Relaxed structures: I41md NbP(001) on Pnma GeSe(100)

8 cells of NbP(001) on 5 of GeSe(100), with [1-10] along [001]; the film is strained by +0.4% and −3.1% in the plane and +1.4% along its normal. The learned potential PET-MAD placed the film on the substrate, for up to three pairs of terminations. DFT then relaxed up to 6 Å on each side of the interface, with the rest of the substrate held and the rest of the film rigid, and the same atoms of each slab alone.

The interface (50 Ge, 40 Nb, 40 P and 50 Se atoms), relaxed in r2SCAN+rVV10:
180
Lattice="0 4.5711 0 -18.9272 0 0 0 0 53.76" pbc="T T F"
Ge -16.094 2.819 7.362
Ge -12.308 2.819 7.362
Ge -8.523 2.819 7.362
Ge -4.737 2.819 7.362
Ge -0.952 2.819 7.362
Se -17.984 4.536 7.574
Se -14.198 4.536 7.574
Se -10.413 4.536 7.574
Se -6.628 4.536 7.574
Se -2.842 4.536 7.574
Se -16.09 2.262 9.835
Se -12.305 2.262 9.835
Se -8.519 2.262 9.835
Se -4.734 2.262 9.835
Se -0.948 2.262 9.835
Ge -17.983 0.552 10.051
Ge -14.198 0.552 10.051
Ge -10.412 0.552 10.051
Ge -6.627 0.552 10.051
Ge -2.841 0.552 10.051
Ge -16.088 4.04 12.878
Ge -12.303 4.04 12.878
Ge -8.517 4.04 12.878
Ge -4.732 4.04 12.878
Ge -0.946 4.04 12.878
Se -17.981 2.337 13.146
Se -14.195 2.337 13.146
Se -10.41 2.337 13.146
Se -6.625 2.337 13.146
Se -2.839 2.337 13.146
Se -16.088 0.052 15.375
Se -12.303 0.052 15.375
Se -8.517 0.052 15.375
Se -4.732 0.052 15.375
Se -0.946 0.052 15.375
Ge -17.981 1.754 15.643
Ge -14.195 1.754 15.643
Ge -10.41 1.754 15.643
Ge -6.625 1.754 15.643
Ge -2.839 1.754 15.643
Ge -16.088 2.817 18.331
Ge -12.303 2.817 18.331
Ge -8.517 2.817 18.331
Ge -4.732 2.817 18.331
Ge -0.946 2.817 18.331
Se -17.981 4.519 18.598
Se -14.195 4.519 18.598
Se -10.41 4.519 18.598
Se -6.625 4.519 18.598
Se -2.839 4.519 18.598
Se -16.088 2.234 20.827
Se -12.303 2.234 20.827
Se -8.517 2.234 20.827
Se -4.732 2.234 20.827
Se -0.946 2.234 20.827
Ge -17.981 0.531 21.095
Ge -14.195 0.531 21.095
Ge -10.41 0.531 21.095
Ge -6.625 0.531 21.095
Ge -2.839 0.531 21.095
Ge -16.088 4.04 23.783
Ge -12.303 4.04 23.783
Ge -8.517 4.04 23.783
Ge -4.732 4.04 23.783
Ge -0.946 4.04 23.783
Se -17.981 2.337 24.05
Se -14.195 2.337 24.05
Se -10.41 2.337 24.05
Se -6.625 2.337 24.05
Se -2.839 2.337 24.05
Se -16.088 0.052 26.279
Se -12.303 0.052 26.279
Se -8.517 0.052 26.279
Se -4.732 0.052 26.279
Se -0.946 0.052 26.279
Ge -17.981 1.754 26.547
Ge -14.195 1.754 26.547
Ge -10.41 1.754 26.547
Ge -6.625 1.754 26.547
Ge -2.839 1.754 26.547
Ge -0.94 2.862 28.854
Ge -15.989 2.968 29.132
Ge -4.827 2.985 29.157
Ge -12.377 3.074 29.188
Ge -8.452 3.056 29.23
Se -10.396 0.123 29.384
Se -18.007 4.543 29.378
Se -2.812 4.548 29.478
Se -14.232 0.126 29.63
Se -6.582 0.131 29.678
Se -0.871 2.133 31.392
Ge -18.424 0.07 31.839
Ge -10.41 0.714 31.817
Se -16.389 2.535 31.797
Se -12.084 2.498 31.812
Se -8.72 2.521 31.841
Se -4.498 2.476 31.84
Ge -2.264 0.144 31.862
Ge -14.821 0.808 32.333
Ge -6.037 0.751 32.326
Nb -0.954 3.39 33.803
Nb -10.423 3.505 33.76
Nb -17.412 1.161 33.987
Nb -12.827 1.218 34.007
Nb -8.038 1.17 34.011
Nb -3.392 1.196 33.979
Nb -15.157 3.424 33.993
Nb -5.703 3.404 34.02
P -0.965 1.141 34.834
P -10.428 1.164 34.865
P -17.535 3.444 34.899
P -12.8 3.502 34.936
P -8.057 3.458 34.931
P -3.3 3.468 34.895
P -15.136 1.133 35.003
P -5.718 1.116 34.982
Nb -18.711 0.025 36.787
Nb -9.252 0.032 36.807
Nb -16.347 2.312 36.847
Nb -11.611 2.302 36.805
Nb -6.886 2.29 36.836
Nb -2.133 2.286 36.78
Nb -4.501 4.567 36.818
Nb -13.972 0.017 36.873
P -16.357 0.026 37.812
P -11.597 0.017 37.805
P -6.876 0.005 37.811
P -2.135 0.004 37.788
P -18.712 2.308 37.79
P -13.972 2.305 37.819
P -9.253 2.313 37.803
P -4.501 2.287 37.801
Nb -15.157 1.157 39.719
Nb -10.425 1.157 39.719
Nb -5.693 1.157 39.719
Nb -0.961 1.157 39.719
Nb -17.523 3.443 39.719
Nb -12.791 3.443 39.719
Nb -8.059 3.443 39.719
Nb -3.327 3.443 39.719
P -17.521 1.158 40.691
P -12.789 1.158 40.691
P -8.058 1.158 40.691
P -3.326 1.158 40.691
P -15.155 3.444 40.691
P -10.424 3.444 40.691
P -5.692 3.444 40.691
P -0.96 3.444 40.691
Nb -16.337 0.014 42.588
Nb -11.605 0.014 42.588
Nb -6.874 0.014 42.588
Nb -2.142 0.014 42.588
Nb -18.703 2.299 42.588
Nb -13.971 2.299 42.588
Nb -9.24 2.299 42.588
Nb -4.508 2.299 42.588
P -18.703 0.013 43.579
P -13.971 0.013 43.579
P -9.24 0.013 43.579
P -4.508 0.013 43.579
P -16.337 2.299 43.579
P -11.606 2.299 43.579
P -6.874 2.299 43.579
P -2.142 2.299 43.579
Nb -17.518 1.159 45.517
Nb -12.786 1.159 45.517
Nb -8.054 1.159 45.517
Nb -3.323 1.159 45.517
Nb -15.152 3.444 45.517
Nb -10.42 3.444 45.517
Nb -5.689 3.444 45.517
Nb -0.957 3.444 45.517
P -15.154 1.159 46.445
P -10.422 1.159 46.445
P -5.691 1.159 46.445
P -0.959 1.159 46.445
P -17.52 3.445 46.445
P -12.788 3.445 46.445
P -8.056 3.445 46.445
P -3.325 3.445 46.445

The strained slab of I41md NbP(001) alone (40 Nb and 40 P atoms), relaxed in r2SCAN+rVV10:
80
Lattice="0 4.5711 0 -18.9272 0 0 0 0 25.6" pbc="T T F"
Nb -17.505 1.209 6.561
Nb -12.773 1.209 6.561
Nb -8.041 1.208 6.561
Nb -3.309 1.208 6.561
Nb -15.138 3.493 6.561
Nb -10.407 3.494 6.561
Nb -5.675 3.494 6.561
Nb -0.943 3.494 6.561
P -15.139 1.208 7.424
P -10.407 1.208 7.424
P -5.675 1.208 7.424
P -0.944 1.208 7.424
P -17.505 3.494 7.424
P -12.773 3.494 7.425
P -8.041 3.494 7.424
P -3.309 3.494 7.424
Nb -18.688 0.066 9.34
Nb -13.956 0.066 9.34
Nb -9.224 0.066 9.34
Nb -4.492 0.066 9.34
Nb -16.322 2.351 9.34
Nb -11.59 2.351 9.34
Nb -6.858 2.351 9.34
Nb -2.126 2.351 9.34
P -16.322 0.066 10.324
P -11.59 0.066 10.324
P -6.858 0.066 10.324
P -2.126 0.066 10.324
P -18.688 2.351 10.324
P -13.956 2.351 10.324
P -9.224 2.351 10.324
P -4.492 2.351 10.324
Nb -15.139 1.208 12.232
Nb -10.407 1.208 12.232
Nb -5.675 1.208 12.232
Nb -0.943 1.208 12.232
Nb -17.505 3.494 12.232
Nb -12.773 3.494 12.232
Nb -8.041 3.494 12.232
Nb -3.309 3.494 12.232
P -17.503 1.209 13.204
P -12.771 1.209 13.204
P -8.04 1.209 13.204
P -3.308 1.209 13.204
P -15.137 3.495 13.204
P -10.405 3.495 13.204
P -5.674 3.495 13.204
P -0.942 3.495 13.204
Nb -16.319 0.064 15.101
Nb -11.587 0.064 15.101
Nb -6.856 0.064 15.101
Nb -2.124 0.064 15.101
Nb -18.685 2.35 15.101
Nb -13.953 2.35 15.101
Nb -9.222 2.35 15.101
Nb -4.49 2.35 15.101
P -18.685 0.064 16.091
P -13.953 0.064 16.091
P -9.222 0.064 16.091
P -4.49 0.064 16.091
P -16.319 2.35 16.091
P -11.588 2.35 16.091
P -6.856 2.35 16.091
P -2.124 2.35 16.091
Nb -17.5 1.21 18.03
Nb -12.768 1.21 18.03
Nb -8.036 1.21 18.03
Nb -3.305 1.21 18.03
Nb -15.134 3.495 18.03
Nb -10.402 3.495 18.03
Nb -5.67 3.495 18.03
Nb -0.939 3.495 18.03
P -15.136 1.21 18.957
P -10.404 1.21 18.957
P -5.673 1.21 18.957
P -0.941 1.21 18.957
P -17.502 3.495 18.957
P -12.77 3.495 18.957
P -8.038 3.495 18.957
P -3.307 3.495 18.957
